Relaxed surfaces of LuRuAl (Pnma)

Miller indices refer to the conventional cell with roughly a = 6.7 Å, b = 4.1 Å, c = 7.9 Å. A slab's termination, or an adsorbate's site, needn't be the most stable one. Unless it was free, the lattice is the bulk crystal's, which may come from another functional.

A (101) slab with N added as an adsorbate (Al16Lu16NRu16), relaxed in RPBE with the first 30 atoms held:
49
Lattice="8.1298 0 0 0 10.6068 0 0 0 24.2746" pbc="T T F"
Ru 1.016 8.16 6.487
Ru 5.081 8.16 6.487
Lu 3.049 10.246 6.456
Lu 7.114 10.246 6.456
Lu 1.016 5.323 6.822
Lu 5.081 5.323 6.822
Al 3.049 2.735 7.33
Al 7.114 2.735 7.33
Ru 1.016 1.206 7.737
Ru 5.081 1.206 7.737
Al 3.049 7.465 7.826
Al 7.114 7.465 7.826
Ru 3.049 4.906 8.688
Ru 7.114 4.906 8.688
Al 1.016 9.316 8.693
Al 5.081 9.316 8.693
Al 1.016 3.326 9.263
Al 5.081 3.326 9.263
Lu 3.049 0.899 9.814
Lu 7.114 0.899 9.814
Lu 1.016 6.542 10.13
Lu 5.081 6.542 10.13
Ru 3.049 8.591 10.217
Ru 7.114 8.591 10.217
Ru 1.016 2.016 11.558
Ru 5.081 2.016 11.558
Lu 3.049 4.065 11.645
Lu 7.114 4.065 11.645
Lu 1.016 9.708 11.961
Lu 5.081 9.708 11.961
Al 3.034 7.261 12.528
Al 7.128 7.26 12.528
Ru 1.016 5.68 13.001
Al 3.056 1.288 13.063
Al 7.106 1.288 13.063
Ru 5.081 5.724 13.098
Al 1.016 3.134 13.919
Al 5.081 3.17 13.966
Ru 3.039 9.428 14.007
Ru 7.124 9.428 14.007
Al 5.081 7.895 14.418
Al 1.016 7.894 14.597
Lu 2.946 5.333 15.101
Lu 7.217 5.333 15.101
Lu 5.081 0.337 15.324
Lu 1.016 0.378 15.336
Ru 3.041 2.417 15.259
Ru 7.121 2.418 15.259
N 1.016 6.242 15.439
